Relaxed crystal structures

SrPt2Al2 (P4/nmm), relaxed in r2SCAN:
{"group": "P4/nmm", "origin": 2, "cell": {"a": 4.419, "c": 10.112}, "sites": [["Sr", "2c", 0.25, 0.25, 0.7439], ["Al", "2a", 0.75, 0.25, 0], ["Pt", "2c", 0.25, 0.25, 0.1285], ["Pt", "2b", 0.75, 0.25, 0.5], ["Al", "2c", 0.25, 0.25, 0.3804]]}

SrLa3Al8 (P-4m2), relaxed in r2SCAN:
{"group": "P-4m2", "cell": {"a": 5.769, "c": 8.155}, "sites": [["Sr", "1a", 0, 0, 0], ["La", "1c", 0.5, 0.5, 0.5], ["La", "2g", 0, 0.5, 0.2465], ["Al", "4j", 0.2522, 0, 0.379], ["Al", "4k", 0.2535, 0.5, 0.8713]]}

SrCaMg2Al2 (Imm2), relaxed in r2SCAN:
{"group": "Imm2", "cell": {"a": 6.012, "b": 6.067, "c": 8.431}, "sites": [["Sr", "2a", 0, 0, 0], ["Ca", "2b", 0, 0.5, 0.2603], ["Mg", "4c", 0.2501, 0, 0.3819], ["Al", "4d", 0, 0.2505, 0.6306]]}

SrRu2Al9 (P6/mmm), relaxed in r2SCAN:
{"group": "P6/mmm", "cell": {"a": 8.172, "c": 3.921}, "sites": [["Sr", "1a", 0, 0, 0], ["Ru", "2c", "1/3", "2/3", 0], ["Al", "3f", 0.5, 0, 0], ["Al", "6m", 0.2119, 0.4238, 0.5]]}

SrLa3Al8 (P3m1), relaxed in r2SCAN:
{"group": "P3m1", "cell": {"a": 5.78, "c": 9.426}, "sites": [["Sr", "1b", "1/3", "2/3", 0.0625], ["La", "1b", "1/3", "2/3", 0.4267], ["La", "1c", "2/3", "1/3", 0.568], ["La", "1c", "2/3", "1/3", 0.9268], ["Al", "1a", 0, 0, -0.0043], ["Al", "1a", 0, 0, 0.4933], ["Al", "3d", 0.829, 0.171, 0.2484], ["Al", "3d", 0.1698, 0.8302, 0.7424]]}

SrLa3Al8 (R3m), relaxed in r2SCAN:
{"group": "R3m", "cell": {"a": 5.766, "c": 28.238}, "sites": [["Sr", "3a", 0, 0, 0], ["La", "3a", 0, 0, 0.1243], ["La", "3a", 0, 0, 0.4999], ["La", "3a", 0, 0, 0.6254], ["Al", "3a", 0, 0, 0.3125], ["Al", "3a", 0, 0, 0.8123], ["Al", "9b", 0.4997, 0.5003, 0.0633], ["Al", "9b", 0.5007, 0.4993, 0.5618]]}

SrLa3Al7Si (R3m), relaxed in r2SCAN:
{"group": "R3m", "cell": {"a": 5.712, "c": 28.272}, "sites": [["Sr", "3a", 0, 0, 0], ["La", "3a", 0, 0, 0.1239], ["La", "3a", 0, 0, 0.5005], ["La", "3a", 0, 0, 0.6252], ["Al", "3a", 0, 0, 0.3124], ["Si", "3a", 0, 0, 0.812], ["Al", "9b", 0.4997, 0.5003, 0.0638], ["Al", "9b", 0.5001, 0.4999, 0.5615]]}

SrLa3InAl7 (R3m), relaxed in r2SCAN:
{"group": "R3m", "cell": {"a": 5.801, "c": 28.674}, "sites": [["Sr", "3a", 0, 0, 0], ["La", "3a", 0, 0, 0.1231], ["La", "3a", 0, 0, 0.4997], ["La", "3a", 0, 0, 0.624], ["In", "3a", 0, 0, 0.3119], ["Al", "3a", 0, 0, 0.8117], ["Al", "9b", 0.5015, 0.4985, 0.0648], ["Al", "9b", 0.499, 0.501, 0.5591]]}
